Relaxed crystal structures

CsLuSe2 (P63/mmc), relaxed in HSEsol:
{"group": "P6_3/mmc", "cell": {"a": 4.127, "c": 16.396}, "sites": [["Cs", "2c", "1/3", "2/3", 0.25], ["Lu", "2a", 0, 0, 0], ["Se", "4f", "1/3", "2/3", 0.5924]]}

NaLuSe2 (R-3m), relaxed in HSEsol:
{"group": "R-3m", "cell": {"a": 4.022, "c": 20.659}, "sites": [["Na", "3a", 0, 0, 0], ["Lu", "3b", 0, 0, 0.5], ["Se", "6c", 0, 0, 0.2423]]}

LuAgS2 (R-3m), relaxed in HSEsol:
{"group": "R-3m", "cell": {"a": 3.887, "c": 18.466}, "sites": [["Ag", "3a", 0, 0, 0], ["Lu", "3b", 0, 0, 0.5], ["S", "6c", 0, 0, 0.2455]]}

LuCuS2 (P3m1), relaxed in HSEsol:
{"group": "P3m1", "cell": {"a": 3.827, "c": 6.047}, "sites": [["Lu", "1a", 0, 0, 0], ["S", "1b", "1/3", "2/3", 0.2292], ["Cu", "1b", "1/3", "2/3", 0.6055], ["S", "1c", "2/3", "1/3", 0.735]]}

LuAlN2 (R-3m), relaxed in HSEsol:
{"group": "R-3m", "cell": {"a": 3.125, "c": 15.085}, "sites": [["Al", "3a", 0, 0, 0], ["Lu", "3b", 0, 0, 0.5], ["N", "6c", 0, 0, 0.2595]]}

LuInN2 (R-3m), relaxed in HSEsol:
{"group": "R-3m", "cell": {"a": 3.329, "c": 15.83}, "sites": [["In", "3a", 0, 0, 0], ["Lu", "3b", 0, 0, 0.5], ["N", "6c", 0, 0, 0.2499]]}

LuInN2 (I41/amd), relaxed in HSEsol:
{"group": "I4_1/amd", "origin": 1, "cell": {"a": 4.71, "c": 9.188}, "sites": [["In", "4a", 0, 0, 0], ["Lu", "4b", 0, 0, 0.5], ["N", "8e", 0, 0, 0.2487]]}

LuGaN2 (P3m1), relaxed in HSEsol:
{"group": "P3m1", "cell": {"a": 3.291, "c": 5.357}, "sites": [["Lu", "1a", 0, 0, 0], ["N", "1b", "1/3", "2/3", 0.1891], ["Ga", "1b", "1/3", "2/3", 0.5322], ["N", "1c", "2/3", "1/3", 0.6878]]}

LuInN2 (Pmc21), relaxed in HSEsol:
{"group": "Pmc2_1", "cell": {"a": 3.622, "b": 6.264, "c": 5.531}, "sites": [["In", "2a", 0, 0.3324, 0], ["Lu", "2b", 0.5, 0.8253, -0.0029], ["N", "2a", 0, 0.3416, 0.3891], ["N", "2b", 0.5, 0.835, 0.3953]]}

LuCuS2 (R-3m), relaxed in HSEsol:
{"group": "R-3m", "cell": {"a": 3.797, "c": 17.248}, "sites": [["Cu", "3a", 0, 0, 0], ["Lu", "3b", 0, 0, 0.5], ["S", "6c", 0, 0, 0.2538]]}

LuCuS2 (P63mc), relaxed in HSEsol:
{"group": "P6_3mc", "cell": {"a": 3.828, "c": 12.101}, "sites": [["Lu", "2b", "1/3", "2/3", 0], ["S", "2a", 0, 0, 0.1147], ["Cu", "2a", 0, 0, 0.3029], ["S", "2b", "1/3", "2/3", 0.3679]]}
